Relaxed structures from a DFT study of a free-standing (-111) film of 8 cation layers cut from monoclinic (P21/c) HfO2; bare

They can include metastable forms, forms that only their symmetry keeps from distorting, and reference structures, such as a clean host or a free molecule. Many lattices were held, and may come from another functional. Learned potentials proposed many of the starting structures, and made any amorphous part.

A film (32 Hf and 64 O atoms), relaxed in r2SCAN+rVV10:
96
Lattice="6.6928 0 0 3.2212 6.5086 0 0 0 38.4" pbc="T T F"
O 8.469 4.321 6.975
O 5.512 3.471 7.415
O 0.286 0.128 7.53
O 3.37 2.301 7.881
Hf 3.531 4.412 7.865
Hf 5.356 1.527 8.134
O 7.213 6.449 8.153
Hf 2.066 0.818 8.423
Hf 7.117 4.395 8.407
O 7.305 2.259 8.914
O 5.123 5.346 9.125
O 2.349 4.496 9.469
O 5.109 1.83 10.093
O 2.348 1.1 10.472
O 6.857 4.184 10.704
Hf 7.062 2.02 11.016
O 3.402 6.486 11.138
Hf 5.346 5.559 11.246
Hf 8.8 4.927 11.447
O 4.051 4.024 11.594
Hf 3.839 2.005 11.72
O 7.301 6.341 12.006
O 1.88 2.901 12.227
O 5.766 2.117 12.588
O 5.133 6.02 13.255
O 9.037 5.201 13.628
O 3.607 1.786 13.85
Hf 7.063 6.107 14.146
O 6.866 4.078 14.257
Hf 2.11 3.2 14.414
Hf 5.574 2.527 14.587
O 0.821 1.644 14.732
Hf 3.845 6.122 14.834
O 4.08 3.94 15.146
O 5.342 0.522 15.357
O 5.781 6.206 15.736
O 1.906 3.643 16.395
O 5.817 2.82 16.766
O 3.607 5.909 16.982
Hf 3.846 3.727 17.288
O 3.642 1.696 17.383
Hf 5.583 0.813 17.542
Hf 2.354 0.143 17.717
O 7.517 5.769 17.878
Hf 7.311 3.74 17.981
O 0.86 1.557 18.279
O 5.342 4.646 18.498
O 2.56 3.82 18.874
O 5.379 1.263 19.526
O 2.596 0.437 19.902
O 7.078 3.526 20.121
Hf 7.32 1.343 20.419
O 3.642 5.822 20.521
Hf 5.584 4.94 20.683
Hf 2.355 4.27 20.857
O 4.296 3.387 21.017
Hf 4.092 1.356 21.112
O 7.553 5.683 21.418
O 2.121 2.263 21.634
O 6.033 1.44 22.005
O 5.378 5.385 22.665
O 2.596 4.561 23.043
O 3.859 1.143 23.254
Hf 7.314 5.469 23.567
O 7.117 3.439 23.668
Hf 2.365 2.556 23.813
Hf 5.829 1.883 23.986
O 1.073 1.004 24.143
Hf 4.097 5.484 24.254
O 4.332 3.297 24.55
O 8.816 6.391 24.772
O 6.026 5.571 25.145
O 2.172 2.966 25.811
O 6.058 2.183 26.173
O 3.858 5.251 26.394
Hf 4.1 3.078 26.68
O 3.887 1.06 26.806
Hf 5.831 0.157 26.953
Hf 5.813 6.034 27.153
O 7.757 5.107 27.262
Hf 7.569 3.064 27.384
O 1.081 0.9 27.696
O 5.591 3.983 27.927
O 2.83 3.254 28.306
O 5.59 0.586 28.931
O 6.036 6.246 29.275
O 7.327 2.824 29.486
Hf 0.821 0.688 29.994
Hf 5.873 4.265 29.977
O 3.946 5.142 30.249
Hf 2.582 3.556 30.266
Hf 4.407 0.67 30.535
O 4.569 2.781 30.517
O 7.651 4.956 30.871
O 2.426 1.612 30.985
O 6.162 0.763 31.425
